Relaxed surfaces of Cs2Ga7Te (P63mc)

Miller indices refer to the conventional cell with roughly a = 6.6 Å, c = 30.5 Å. A slab's termination, or an adsorbate's site, needn't be the most stable one. Unless it was free, the lattice is the bulk crystal's, which may come from another functional.

A (0001) slab (8 Cs, 28 Ga and 4 Te atoms), relaxed in r2SCAN+rVV10 with the first 26 atoms held:
40
Lattice="6.603 0 0 -3.3015 5.7183 0 0 0 43.9726" pbc="T T F"
Ga -1.315 3.053 13.658
Ga 1.315 3.053 13.658
Ga 0 5.33 13.658
Ga 1.314 0.758 14.698
Ga 5.289 0.758 14.698
Ga 3.301 4.201 14.698
Ga 3.301 0.352 16.342
Ga 1.956 2.683 16.342
Ga 4.647 2.683 16.342
Ga 0 3.812 17.415
Cs 0 0 18.549
Te 0 3.812 20.027
Cs 3.301 1.906 20.618
Te 0 0 23.355
Cs 0 3.812 23.63
Cs 3.301 1.906 25.189
Ga 0 0 26.014
Ga 0 2.244 27.187
Ga -1.358 4.596 27.187
Ga 1.358 4.596 27.187
Ga 3.301 0.388 28.823
Ga 1.987 2.665 28.823
Ga 4.616 2.665 28.823
Ga 0 1.517 29.863
Ga -1.988 4.96 29.863
Ga 1.988 4.96 29.863
Te 0 0 8.243
Cs 3.301 1.906 8.22
Cs 0 3.812 9.943
Ga 0 0 10.869
Ga 1.952 1.127 12.002
Ga 4.651 1.127 12.002
Ga 3.301 3.465 12.002
Ga -1.35 3.033 31.509
Ga 1.35 3.033 31.509
Ga 0 5.371 31.509
Ga 3.301 1.906 32.639
Cs 0 0 33.567
Te 3.301 1.906 35.266
Cs 0 3.812 35.289

A (10-10) slab (16 Cs, 56 Ga and 8 Te atoms), relaxed in r2SCAN+rVV10 with the first 30 atoms held:
80
Lattice="6.603 0 0 0 30.3301 0 0 0 27.8167" pbc="T T F"
Cs 0 3.408 12.002
Ga 0 10.799 12.002
Te 0 13.411 12.002
Cs 0 17.014 12.002
Cs 0 29.166 12.002
Ga 3.301 8.082 12.391
Ga 1.358 20.57 12.786
Ga 5.245 20.57 12.786
Ga 1.988 23.247 13.15
Ga 4.615 23.247 13.15
Ga 0 7.042 13.52
Ga 0 24.891 13.556
Te 3.301 1.574 13.908
Ga 3.301 4.233 13.908
Cs 3.301 11.933 13.908
Te 3.301 16.739 13.908
Ga 3.301 19.398 13.908
Cs 3.301 27.098 13.908
Ga 0 9.726 14.261
Ga 0 22.207 14.297
Ga 1.988 8.082 14.667
Ga 4.615 8.082 14.667
Ga 1.358 5.405 15.031
Ga 5.245 5.405 15.031
Ga 3.301 23.247 15.425
Cs 0 1.849 15.814
Cs 0 14.001 15.814
Cs 0 18.573 15.814
Ga 0 25.964 15.814
Te 0 28.576 15.814
Cs 0 27.078 8.249
Te 0 1.632 8.425
Ga 0 4.159 8.666
Ga 1.2 7.976 8.737
Ga 5.403 7.976 8.737
Ga 3.301 9.196 8.654
Ga 3.301 23.758 8.982
Ga 2.048 5.542 9.142
Ga 4.555 5.542 9.142
Ga 0 23.178 9.171
Cs 3.301 1.884 9.885
Cs 3.301 13.048 10.032
Te 3.301 28.455 9.971
Cs 3.301 18.808 10.053
Ga 0 20.457 10.321
Ga 3.301 25.966 10.452
Ga 1.966 22.16 10.774
Ga 4.637 22.16 10.774
Ga 1.956 9.67 10.882
Ga 4.647 9.67 10.882
Ga 1.265 24.722 11.15
Ga 5.338 24.722 11.15
Ga 1.307 7.01 11.192
Ga 5.296 7.01 11.192
Ga 3.301 5.373 11.593
Ga 3.301 20.538 16.224
Ga 1.307 22.175 16.625
Ga 5.296 22.175 16.625
Ga 1.265 9.557 16.667
Ga 5.338 9.557 16.667
Ga 1.956 24.835 16.935
Ga 4.647 24.835 16.935
Ga 1.966 6.995 17.042
Ga 4.637 6.995 17.042
Ga 3.301 10.801 17.364
Ga 0 5.292 17.496
Cs 3.301 3.643 17.764
Te 3.301 13.29 17.846
Cs 3.301 28.213 17.785
Cs 3.301 17.049 17.931
Ga 0 8.013 18.646
Ga 2.048 20.707 18.674
Ga 4.555 20.707 18.674
Ga 3.301 8.593 18.835
Ga 1.2 23.141 19.079
Ga 5.403 23.141 19.079
Ga 0 19.324 19.15
Ga 3.301 24.362 19.163
Te 0 16.797 19.392
Cs 0 11.913 19.567

A (11-21) slab (32 Cs, 112 Ga and 16 Te atoms), relaxed in r2SCAN+rVV10 with the first 80 atoms held:
160
Lattice="11.4367 0 0 5.7183 30.5092 0 0 0 31.9314" pbc="T T F"
Te 5.718 0.493 12.856
Cs 9.531 0.766 12.885
Ga 6.841 19.588 12.979
Cs 1.906 2.316 13.054
Ga 5.718 3.136 13.143
Ga 14.49 21.22 13.113
Ga 12.195 22.254 13.225
Ga 7.963 4.302 13.27
Ga 11.825 5.929 13.447
Ga 8.401 23.884 13.434
Ga 7.235 6.963 13.56
Ga 12.559 19.525 13.561
Ga 11.084 8.597 13.738
Ga 8.772 21.147 13.782
Ga 1.906 9.664 13.854
Ga 6.477 22.181 13.895
Cs 5.718 10.791 13.977
Ga 14.12 23.818 14.041
Te 13.343 12.26 14.137
Cs 9.531 12.847 14.2
Te 5.718 15.569 14.497
Cs 13.343 15.842 14.526
Ga 10.315 4.155 14.62
Cs 9.531 17.392 14.695
Ga 2.665 5.786 14.754
Ga 5.718 18.212 14.784
Ga 4.96 6.821 14.866
Ga 14.911 19.378 14.911
Ga 8.754 8.451 15.075
Ga 11.049 21.005 15.088
Ga 4.596 4.092 15.203
Ga 4.201 22.039 15.201
Ga 8.383 5.714 15.423
Ga 11.789 23.673 15.379
Ga 10.678 6.748 15.536
Ga 9.531 24.74 15.495
Cs 5.718 25.867 15.618
Ga 3.035 8.385 15.682
Te 9.531 27.336 15.778
Cs 13.343 27.923 15.842
Te 11.437 0.135 16.138
Cs 3.812 0.409 16.168
Cs 7.624 1.959 16.336
Ga 12.559 19.231 16.261
Ga 11.437 2.779 16.426
Ga 8.772 20.862 16.395
Ga 6.477 21.897 16.507
Ga 2.244 3.945 16.552
Ga 6.107 5.571 16.729
Ga 14.12 23.527 16.717
Ga 1.517 6.606 16.842
Ga 6.841 19.168 16.844
Ga 5.366 8.24 17.02
Ga 7.624 9.306 17.136
Ga 14.49 20.79 17.064
Ga 12.195 21.824 17.177
Cs 11.437 10.433 17.259
Ga 8.401 23.461 17.323
Te 7.624 11.903 17.419
Cs 3.812 12.49 17.483
Te 11.437 15.211 17.779
Cs 7.624 15.485 17.809
Ga 4.596 3.798 17.902
Ga 8.383 5.429 18.036
Cs 3.812 17.035 17.977
Ga 10.678 6.464 18.148
Ga 11.437 17.855 18.067
Ga 9.192 19.021 18.193
Ga 3.035 8.094 18.358
Ga 5.33 20.647 18.371
Ga 10.315 3.734 18.485
Ga 9.92 21.682 18.483
Ga 2.665 5.356 18.705
Ga 6.071 23.316 18.661
Ga 4.96 6.391 18.818
Ga 15.249 24.382 18.777
Cs 11.437 25.509 18.9
Ga 8.754 8.028 18.964
Te 15.249 26.979 19.06
Cs 7.624 27.566 19.124
Ga 2.162 6.305 7.737
Ga 4.639 4.753 8.581
Ga 4.32 7.357 8.661
Ga 2.86 9.467 9.095
Cs 3.736 1.28 9.353
Cs 7.814 2.757 9.69
Te 11.498 0.947 9.756
Ga 2.373 4.815 9.948
Ga 6.204 6.291 10.105
Ga 1.471 7.409 10.094
Ga 6.678 19.77 10.136
Ga 6.389 22.659 10.104
Ga 8.614 21.617 10.222
Ga 11.776 3.437 10.271
Ga 5.24 8.926 10.427
Ga 8.509 24.381 10.647
Cs 11.301 11.047 10.722
Cs 7.928 16.217 10.691
Te 7.707 12.552 10.846
Cs 3.897 12.675 10.827
Ga 7.355 10.031 10.974
Te 11.644 15.969 11.196
Ga 8.358 6.194 11.315
Ga 4.626 4.556 11.375
Ga 10.787 7.191 11.398
Cs 3.746 17.805 11.412
Ga 9.097 19.676 11.669
Ga 3.021 8.769 11.781
Ga 11.199 18.389 11.831
Ga 5.141 21.306 11.804
Ga 10.239 4.532 11.924
Ga 10.121 22.511 11.952
Ga 2.611 6.131 12.148
Ga 6.18 24.066 12.146
Ga 4.985 7.094 12.271
Cs 7.362 27.952 12.281
Ga 8.855 8.648 12.383
Cs 11.473 26.192 12.421
Te 15.03 27.666 12.401
Ga 15.519 25.215 12.606
Ga 6.039 2.381 19.381
Te 11.325 30.364 19.445
Ga 6.918 18.947 19.548
Cs 9.391 0.079 19.622
Ga 14.539 20.55 19.676
Cs 2.102 1.775 19.821
Ga 12.179 21.511 19.765
Ga 8.092 3.647 19.908
Ga 11.969 5.183 20.037
Ga 8.308 23.066 19.996
Ga 7.075 6.315 20.124
Ga 12.969 9.078 20.067
Ga 12.55 18.834 20.096
Ga 10.948 7.729 20.406
Cs 5.566 9.949 20.508
Ga 8.797 20.439 20.502
Ga 6.375 21.425 20.635
Ga 14.139 23.055 20.591
Te 13.411 11.499 20.704
Cs 9.602 11.509 20.773
Te 5.891 14.983 21.047
Ga 5.43 17.505 20.955
Ga 10.492 3.277 21.235
Cs 9.457 16.748 21.307
Ga 14.786 18.764 21.54
Ga 8.92 5.337 21.618
Cs 13.642 15.092 21.581
Ga 8.638 7.939 21.724
Ga 10.959 20.241 21.688
Ga 9.778 24.155 21.667
Ga 4.243 21.33 21.943
Ga 11.895 22.914 21.942
Cs 5.825 24.916 22.144
Te 9.323 26.553 22.339
Ga 11.228 6.096 22.474
Cs 13.029 26.626 22.521
Ga 12.504 18.382 22.882
Ga 12.825 20.969 23.308
Ga 14.278 23.123 23.359
Ga 14.997 19.777 24.023

A (11-22) slab (32 Cs, 112 Ga and 16 Te atoms), relaxed in r2SCAN+rVV10 with the first 60 atoms held:
160
Lattice="11.4367 0 0 0 31.0405 0 0 0 30.1629" pbc="T T F"
Cs 1.906 1.223 12.584
Ga 8.754 7.682 12.614
Cs 3.812 16.743 12.584
Ga 8.401 23.203 12.614
Ga 5.718 2.029 12.76
Ga 0 17.549 12.76
Ga 7.963 3.175 13.009
Ga 9.192 18.695 13.009
Ga 0.388 4.774 13.357
Ga 5.33 20.294 13.357
Ga 7.235 5.79 13.579
Ga 9.92 21.311 13.579
Ga 11.084 7.396 13.928
Ga 6.071 22.916 13.928
Ga 1.906 8.445 14.157
Ga 3.812 23.965 14.157
Ga 10.315 2.886 14.336
Ga 6.841 18.406 14.336
Cs 5.718 9.553 14.398
Cs 0 25.073 14.398
Ga 2.665 4.494 14.642
Ga 3.053 20.014 14.642
Te 1.906 10.997 14.712
Te 3.812 26.517 14.712
Cs 9.531 11.574 14.838
Cs 7.624 27.094 14.838
Ga 4.596 2.761 14.908
Ga 4.96 5.511 14.862
Ga 1.122 18.282 14.908
Ga 0.758 21.031 14.862
Ga 8.754 7.11 15.243
Ga 8.401 22.63 15.243
Ga 8.383 4.351 15.299
Ga 8.772 19.871 15.299
Te 5.718 14.249 15.42
Te 0 29.769 15.42
Ga 10.678 5.368 15.521
Cs 1.906 14.518 15.479
Ga 6.477 20.888 15.521
Cs 3.812 30.038 15.479
Cs 7.624 0.521 15.81
Ga 3.035 6.98 15.839
Cs 9.531 16.041 15.81
Ga 2.683 22.5 15.839
Ga 0 1.327 15.986
Ga 5.718 16.847 15.986
Ga 2.244 2.473 16.235
Ga 3.474 17.993 16.235
Ga 6.107 4.071 16.583
Ga 11.049 19.592 16.583
Ga 1.517 5.088 16.805
Ga 4.201 20.608 16.805
Ga 5.366 6.694 17.154
Ga 0.352 22.214 17.154
Ga 7.624 7.742 17.383
Ga 9.531 23.263 17.383
Ga 4.596 2.184 17.562
Cs 0 8.85 17.624
Ga 1.122 17.704 17.562
Cs 5.718 24.37 17.624
Ga 5.512 7.274 8.026
Ga 0.207 22.794 8.026
Ga 4.737 4.021 8.353
Ga 0.981 19.541 8.353
Ga 3.263 6.162 8.628
Ga 2.455 21.682 8.628
Cs 3.638 0.544 8.681
Cs 2.081 16.064 8.681
Te 11.412 0.259 9.208
Te 5.743 15.779 9.208
Cs 7.785 1.994 9.284
Cs 9.37 17.514 9.284
Ga 2.931 8.669 9.406
Ga 2.787 24.189 9.406
Ga 2.378 4.016 9.738
Ga 3.34 19.536 9.738
Ga 0.297 2.689 9.925
Ga 5.421 18.21 9.925
Ga 6.156 5.516 9.982
Ga 10.999 21.037 9.982
Ga 1.397 6.604 10.33
Ga 4.321 22.124 10.33
Ga 5.205 8.025 10.591
Ga 0.513 23.545 10.591
Ga 4.619 3.647 11.128
Ga 1.099 19.167 11.128
Ga 8.284 5.287 11.244
Cs 11.363 10.197 11.235
Ga 8.871 20.807 11.244
Cs 5.792 25.717 11.235
Ga 7.259 9.159 11.319
Cs 4.033 11.94 11.295
Ga 9.896 24.68 11.319
Cs 1.685 27.46 11.295
Te 7.78 11.632 11.437
Te 9.375 27.152 11.437
Ga 10.684 6.287 11.513
Ga 6.471 21.807 11.513
Ga 10.208 3.596 11.692
Ga 6.947 19.116 11.692
Ga 3.021 7.782 12.037
Ga 2.697 23.302 12.037
Ga 2.64 5.081 12.09
Te 0.141 14.987 12.084
Ga 3.079 20.602 12.09
Te 5.577 30.508 12.084
Ga 5.006 6.057 12.298
Cs 7.764 15.165 12.3
Ga 0.713 21.577 12.298
Cs 9.391 30.685 12.3
Ga 8.338 3.828 17.88
Cs 3.883 10.699 17.859
Ga 8.817 19.348 17.88
Cs 1.836 26.219 17.859
Ga 10.353 2.101 18.118
Ga 10.712 4.801 18.071
Te 7.707 10.269 18.135
Ga 6.802 17.622 18.118
Ga 6.443 20.321 18.071
Te 9.448 25.789 18.135
Ga 3.149 6.272 18.459
Ga 2.57 21.792 18.459
Ga 2.679 3.599 18.648
Ga 3.039 19.119 18.648
Te 0.083 13.612 18.652
Te 5.636 29.132 18.652
Ga 6.062 0.611 18.846
Ga 11.094 16.131 18.846
Ga 5.087 4.583 18.922
Cs 7.756 13.858 18.893
Ga 0.632 20.103 18.922
Cs 9.399 29.378 18.893
Ga 8.76 6.221 19.07
Ga 8.395 21.742 19.07
Cs 3.638 15.442 19.211
Cs 2.08 30.962 19.211
Ga 8.081 1.877 19.553
Ga 9.074 17.398 19.553
Ga 0.531 3.363 19.856
Ga 5.188 18.883 19.856
Ga 7.202 4.38 20.235
Ga 1.704 7.23 20.222
Ga 9.953 19.9 20.235
Ga 4.014 22.751 20.222
Ga 11.016 5.979 20.38
Ga 6.139 21.499 20.38
Ga 10.358 1.434 20.798
Cs 5.632 7.927 20.804
Ga 6.797 16.954 20.798
Cs 0.086 23.447 20.804
Te 2.169 9.572 21.065
Te 3.549 25.092 21.065
Cs 9.927 9.601 21.437
Cs 7.228 25.121 21.437
Ga 10.098 3.922 21.556
Ga 7.058 19.443 21.556
Ga 8.614 6.022 21.824
Ga 8.541 21.543 21.824
Ga 7.938 2.614 22.13
Ga 9.217 18.134 22.13

A (11-21) slab (32 Cs, 112 Ga and 16 Te atoms), relaxed in r2SCAN+rVV10 with the first 80 atoms held:
160
Lattice="11.4367 0 0 5.7183 30.5092 0 0 0 31.9314" pbc="T T F"
Te 5.718 0.493 12.856
Cs 9.531 0.766 12.885
Ga 6.841 19.588 12.979
Cs 1.906 2.316 13.054
Ga 5.718 3.136 13.143
Ga 14.49 21.22 13.113
Ga 12.195 22.254 13.225
Ga 7.963 4.302 13.27
Ga 11.825 5.929 13.447
Ga 8.401 23.884 13.434
Ga 7.235 6.963 13.56
Ga 12.559 19.525 13.561
Ga 11.084 8.597 13.738
Ga 8.772 21.147 13.782
Ga 1.906 9.664 13.854
Ga 6.477 22.181 13.895
Cs 5.718 10.791 13.977
Ga 14.12 23.818 14.041
Te 13.343 12.26 14.137
Cs 9.531 12.847 14.2
Te 5.718 15.569 14.497
Cs 13.343 15.842 14.526
Ga 10.315 4.155 14.62
Cs 9.531 17.392 14.695
Ga 2.665 5.786 14.754
Ga 5.718 18.212 14.784
Ga 4.96 6.821 14.866
Ga 14.911 19.378 14.911
Ga 8.754 8.451 15.075
Ga 11.049 21.005 15.088
Ga 4.596 4.092 15.203
Ga 4.201 22.039 15.201
Ga 8.383 5.714 15.423
Ga 11.789 23.673 15.379
Ga 10.678 6.748 15.536
Ga 9.531 24.74 15.495
Cs 5.718 25.867 15.618
Ga 3.035 8.385 15.682
Te 9.531 27.336 15.778
Cs 13.343 27.923 15.842
Te 11.437 0.135 16.138
Cs 3.812 0.409 16.168
Cs 7.624 1.959 16.336
Ga 12.559 19.231 16.261
Ga 11.437 2.779 16.426
Ga 8.772 20.862 16.395
Ga 6.477 21.897 16.507
Ga 2.244 3.945 16.552
Ga 6.107 5.571 16.729
Ga 14.12 23.527 16.717
Ga 1.517 6.606 16.842
Ga 6.841 19.168 16.844
Ga 5.366 8.24 17.02
Ga 7.624 9.306 17.136
Ga 14.49 20.79 17.064
Ga 12.195 21.824 17.177
Cs 11.437 10.433 17.259
Ga 8.401 23.461 17.323
Te 7.624 11.903 17.419
Cs 3.812 12.49 17.483
Te 11.437 15.211 17.779
Cs 7.624 15.485 17.809
Ga 4.596 3.798 17.902
Ga 8.383 5.429 18.036
Cs 3.812 17.035 17.977
Ga 10.678 6.464 18.148
Ga 11.437 17.855 18.067
Ga 9.192 19.021 18.193
Ga 3.035 8.094 18.358
Ga 5.33 20.647 18.371
Ga 10.315 3.734 18.485
Ga 9.92 21.682 18.483
Ga 2.665 5.356 18.705
Ga 6.071 23.316 18.661
Ga 4.96 6.391 18.818
Ga 15.249 24.382 18.777
Cs 11.437 25.509 18.9
Ga 8.754 8.028 18.964
Te 15.249 26.979 19.06
Cs 7.624 27.566 19.124
Ga 4.706 4.624 8.434
Ga 4.918 7.598 8.539
Ga 2.761 6.44 8.554
Ga 2.909 9.315 9.022
Te 11.161 0.951 9.543
Cs 7.41 2.34 9.736
Ga 2.34 4.493 10.03
Ga 6.259 6.17 10.049
Ga 6.678 19.768 10.148
Ga 6.401 22.643 10.127
Ga 11.612 3.313 10.24
Ga 12.747 7.465 10.23
Ga 8.627 21.599 10.215
Cs 6.47 27.725 10.182
Ga 5.253 8.993 10.562
Cs 7.957 16.247 10.633
Ga 8.508 24.35 10.638
Cs 11.315 11.061 10.748
Cs 3.894 12.64 10.819
Te 7.725 12.598 10.828
Ga 7.384 10.094 11.021
Te 11.657 15.966 11.188
Ga 4.608 4.524 11.317
Ga 8.33 6.147 11.339
Cs 3.757 17.795 11.428
Ga 10.677 7.166 11.475
Ga 9.097 19.667 11.673
Ga 3.005 8.753 11.79
Ga 11.202 18.384 11.834
Ga 5.134 21.304 11.806
Ga 10.225 4.504 11.933
Ga 10.127 22.52 11.948
Ga 2.621 6.085 12.097
Ga 6.172 24.083 12.148
Ga 4.987 7.038 12.229
Te 14.855 27.633 12.301
Ga 8.826 8.667 12.411
Cs 11.191 26.461 12.408
Ga 15.486 25.221 12.589
Ga 6.068 2.453 19.393
Cs 9.325 0.102 19.513
Cs 1.911 1.723 19.481
Ga 6.921 18.948 19.555
Te 11.184 30.416 19.628
Ga 14.539 20.542 19.678
Ga 12.181 21.491 19.769
Ga 8.123 3.712 19.993
Ga 11.953 5.159 20.008
Ga 8.315 23.07 19.996
Ga 12.986 9.038 20.103
Ga 12.554 18.823 20.101
Ga 7.097 6.277 20.163
Ga 10.914 7.779 20.393
Cs 5.565 9.932 20.501
Ga 8.814 20.441 20.508
Ga 6.385 21.413 20.63
Ga 14.165 23.029 20.589
Te 13.388 11.471 20.712
Cs 9.565 11.504 20.774
Te 5.89 14.977 21.047
Ga 5.426 17.501 20.955
Ga 10.439 3.212 21.241
Cs 9.454 16.737 21.299
Cs 13.625 15.08 21.513
Ga 14.776 18.748 21.547
Ga 10.038 5.763 21.667
Ga 10.977 20.215 21.697
Ga 9.833 24.108 21.675
Ga 8.514 7.923 21.752
Ga 4.258 21.294 21.939
Ga 11.943 22.86 21.972
Cs 5.875 24.844 22.14
Ga 7.738 4.835 22.39
Cs 13.231 26.361 22.361
Te 9.433 26.594 22.362
Ga 12.489 18.31 22.899
Cs 10.244 30.125 23.151
Ga 12.855 20.891 23.326
Ga 14.319 23.042 23.393
Ga 15.048 19.741 24.038

A (21-30) slab (40 Cs, 140 Ga and 20 Te atoms), relaxed in r2SCAN+rVV10 with the first 86 atoms held:
200
Lattice="17.4698 0 0 0 30.3301 0 0 0 30.0816" pbc="T T F"
Ga 15.252 9.726 12.813
Ga 15.217 22.207 12.806
Ga 4.737 23.247 12.813
Ga 8.99 8.082 12.945
Ga 15.944 24.891 12.946
Ga 15.979 7.042 12.953
Cs 0 3.408 13.24
Ga 6.979 9.726 13.212
Ga 0 10.799 13.24
Te 0 13.411 13.24
Cs 0 17.014 13.24
Ga 6.99 22.207 13.246
Ga 10.479 23.247 13.232
Cs 0 29.166 13.24
Ga 8.514 5.405 13.495
Ga 1.54 20.57 13.536
Ga 12.709 9.726 13.694
Ga 12.733 22.207 13.667
Ga 2.254 23.247 13.673
Ga 10.717 20.57 13.919
Te 3.744 1.574 13.96
Ga 3.744 4.233 13.96
Ga 14.24 5.405 14.001
Cs 3.744 11.933 13.96
Te 3.744 16.739 13.96
Ga 3.744 19.398 13.96
Cs 3.744 27.098 13.96
Ga 5.233 8.082 14.247
Ga 12.248 24.891 14.227
Ga 12.224 7.042 14.254
Ga 5.947 5.405 14.384
Ga 16.443 20.57 14.425
Cs 7.487 1.849 14.681
Ga 0.497 7.042 14.674
Ga 14.478 8.082 14.688
Cs 7.487 14.001 14.681
Cs 7.487 18.573 14.681
Ga 0.509 24.891 14.708
Ga 7.487 25.964 14.681
Te 7.487 28.576 14.681
Ga 9.013 9.726 14.974
Ga 8.978 22.207 14.967
Ga 15.967 23.247 14.975
Ga 9.74 7.042 15.114
Ga 2.75 8.082 15.107
Ga 9.705 24.891 15.107
Cs 11.231 3.408 15.401
Ga 0.739 9.726 15.374
Ga 11.231 10.799 15.401
Te 11.231 13.411 15.401
Cs 11.231 17.014 15.401
Ga 0.751 22.207 15.408
Ga 4.24 23.247 15.393
Cs 11.231 29.166 15.401
Ga 2.274 5.405 15.657
Ga 12.77 20.57 15.697
Ga 6.493 22.207 15.828
Ga 13.485 23.247 15.835
Ga 6.47 9.726 15.855
Te 14.974 1.574 16.121
Ga 14.974 4.233 16.121
Cs 14.974 11.933 16.121
Te 14.974 16.739 16.121
Ga 14.974 19.398 16.121
Ga 4.478 20.57 16.081
Cs 14.974 27.098 16.121
Ga 8 5.405 16.162
Ga 5.985 7.042 16.415
Ga 16.464 8.082 16.408
Ga 6.009 24.891 16.388
Ga 17.178 5.405 16.546
Ga 10.204 20.57 16.586
Cs 1.248 1.849 16.842
Ga 11.727 7.042 16.835
Ga 8.238 8.082 16.849
Cs 1.248 14.001 16.842
Cs 1.248 18.573 16.842
Ga 1.248 25.964 16.842
Te 1.248 28.576 16.842
Ga 11.739 24.891 16.869
Ga 2.774 9.726 17.136
Ga 2.738 22.207 17.129
Ga 9.728 23.247 17.136
Ga 3.501 7.042 17.275
Ga 13.981 8.082 17.268
Ga 3.466 24.891 17.269
Ga 1.301 6.828 7.641
Ga 5.139 23.439 8.364
Ga 3.288 7.968 8.827
Ga 1.854 10.116 8.771
Ga 3.537 5.401 9.149
Ga 5.649 20.305 9.456
Ga 7.155 22.41 9.61
Ga 0.276 8.171 9.736
Cs 16.188 11.658 9.68
Te 16.43 1.67 9.896
Cs 2.568 1.874 9.943
Ga 7.397 25 9.882
Ga 1.077 5.575 10.014
Ga 16.501 4.175 10.06
Cs 7.071 16.948 10.093
Cs 2.755 13.36 10.368
Cs 2.634 18.629 10.454
Ga 4.064 22.165 10.487
Te 2.675 28.596 10.531
Ga 13.103 7.374 10.585
Ga 3.912 9.704 10.571
Ga 4.843 7.083 10.75
Ga 15.446 8.225 10.686
Ga 4.898 24.744 10.69
Ga 2.835 26.097 10.786
Cs 6.296 3.536 11.041
Ga 13.175 10.021 11.006
Te 6.412 13.394 11.046
Cs 6.36 28.503 10.955
Ga 14.743 5.486 11.268
Ga 5.886 10.918 11.348
Ga 7.68 20.578 11.307
Ga 16.966 23.119 11.313
Ga 1.764 22.085 11.395
Ga 1.489 9.72 11.509
Ga 8.682 23.239 11.525
Te 9.762 1.691 11.72
Ga 16.987 20.429 11.656
Cs 9.872 11.816 11.827
Te 10.349 16.843 11.76
Cs 10.122 26.929 11.83
Ga 3.024 5.478 11.884
Cs 13.508 1.893 12.042
Ga 10.172 4.162 12.138
Ga 0.949 7.115 12.094
Ga 11.293 8.216 12.086
Ga 9.671 19.307 12.05
Ga 1.042 24.969 12.084
Ga 12.263 5.509 12.153
Ga 5.237 20.567 12.25
Ga 6.725 7.061 12.358
Cs 13.669 18.783 12.41
Te 13.633 28.593 12.523
Ga 3.266 8.119 12.553
Ga 6.812 24.841 12.562
Cs 13.682 13.688 12.722
Ga 13.875 26.145 12.908
Ga 4.843 10.98 17.174
Cs 5.035 28.853 17.359
Ga 11.905 9.676 17.519
Ga 15.452 23.284 17.528
Te 5.085 13.428 17.559
Cs 5.049 3.618 17.672
Ga 11.992 22.226 17.724
Ga 13.481 5.402 17.832
Ga 8.546 19.327 17.943
Ga 6.454 20.674 17.928
Ga 9.047 4.142 18.031
Ga 0.206 9.804 17.997
Cs 5.21 17.058 18.04
Ga 0.299 22.28 17.987
Ga 7.425 23.381 17.996
Ga 15.694 20.643 18.197
Te 8.368 1.678 18.321
Cs 8.595 11.763 18.252
Cs 8.845 26.981 18.254
Ga 1.73 5.264 18.425
Te 8.956 16.856 18.361
Ga 10.036 8.074 18.557
Ga 17.228 24.885 18.573
Ga 16.954 6.92 18.686
Ga 12.832 26.083 18.734
Ga 11.037 5.413 18.774
Ga 1.752 7.954 18.768
Ga 3.974 20.651 18.814
Cs 12.422 18.701 19.04
Te 12.305 28.559 19.035
Cs 12.357 13.338 19.127
Ga 5.542 25.186 19.076
Ga 15.883 10.932 19.295
Ga 13.874 22.248 19.332
Ga 13.82 9.579 19.392
Ga 3.272 23.39 19.396
Ga 5.615 22.539 19.497
Ga 14.805 24.869 19.51
Cs 16.084 3.464 19.627
Ga 14.654 6.999 19.595
Te 16.042 13.431 19.551
Cs 15.963 28.525 19.713
Cs 11.647 1.783 19.989
Ga 2.217 19.34 20.021
Cs 16.15 17.039 20.139
Ga 0.171 20.74 20.067
Ga 11.32 9.835 20.2
Te 2.288 16.835 20.186
Ga 0.971 23.336 20.346
Cs 2.53 26.823 20.401
Ga 11.563 7.245 20.472
Ga 13.069 5.14 20.625
Ga 15.18 20.566 20.933
Ga 15.43 23.133 21.255
Ga 16.864 25.281 21.31
Ga 13.579 8.274 21.717
Ga 17.417 21.993 22.441

A (10-11) slab (16 Cs, 56 Ga and 8 Te atoms), relaxed in r2SCAN+rVV10 with the first 36 atoms held:
80
Lattice="6.603 0 0 3.3015 30.8644 0 0 0 28.5354" pbc="T T F"
Ga 3.301 18.003 12.089
Ga 4.615 21.926 12.057
Ga 8.591 21.926 12.057
Ga 1.987 5.295 12.8
Ga 4.616 5.295 12.8
Ga 6.603 23.466 12.76
Cs 3.301 1.583 12.873
Ga 6.603 3.609 12.911
Ga 1.346 8.001 12.934
Ga 5.257 8.001 12.934
Cs 6.603 12.346 12.962
Ga 6.603 20.691 12.991
Cs 3.301 25.569 13.516
Cs 6.603 16.839 13.809
Ga 6.603 6.104 14.121
Ga 3.301 8.846 14.242
Ga 3.301 21.504 14.293
Te 3.301 30.292 14.406
Ga 3.301 18.739 14.512
Te 3.301 11.413 14.726
Ga 6.603 2.041 14.899
Ga 3.301 4.873 15.038
Ga 5.288 20.269 15.228
Ga 7.918 20.269 15.228
Ga 6.603 24.102 15.179
Cs 3.301 14.953 15.394
Te 6.603 26.669 15.663
Ga 4.647 22.838 16.09
Ga 8.559 22.838 16.09
Ga 1.944 2.985 16.219
Ga 4.659 2.985 16.219
Ga 3.301 7.373 16.263
Cs 6.603 9.607 16.325
Cs 6.603 30.209 16.33
Ga 1.314 5.683 16.357
Ga 5.289 5.683 16.357
Cs 3.301 18.059 8.156
Ga 6.603 22.326 8.652
Ga 6.603 19.567 8.76
Te 3.301 0.604 8.994
Ga 6.603 6.244 9.507
Ga 4.53 21.215 9.554
Ga 8.676 21.215 9.554
Ga 3.301 2.999 9.683
Cs 6.603 16.017 9.869
Ga 3.301 25.16 9.987
Te 3.301 27.638 10.057
Ga 5.308 23.786 10.37
Ga 7.898 23.786 10.37
Cs 6.603 0.458 10.462
Ga 1.297 4.216 10.531
Ga 5.306 4.216 10.531
Ga 2.082 6.91 10.714
Ga 4.521 6.91 10.714
Ga 6.603 8.791 10.676
Cs 3.301 10.532 10.855
Ga 5.286 19.336 11.191
Ga 7.92 19.336 11.191
Te 3.301 15.325 11.513
Cs 6.603 27.942 11.703
Ga 2 18.387 16.92
Ga 4.603 18.387 16.92
Te 6.603 14.386 17.023
Ga 6.603 16.92 17.254
Cs 3.301 26.257 17.283
Ga 5.368 20.93 17.74
Ga 7.838 20.93 17.74
Ga 1.223 4.133 18.448
Ga 5.38 4.133 18.448
Cs 6.603 0.679 18.482
Ga 3.301 22.6 18.5
Ga 3.301 2.322 18.551
Ga 1.998 6.859 18.599
Ga 4.605 6.859 18.599
Ga 3.301 19.805 18.699
Cs 3.301 11.886 18.786
Cs 6.603 24.113 19.091
Ga 6.603 8.058 19.447
Ga 3.301 4.864 19.631
Te 6.603 10.445 20.108
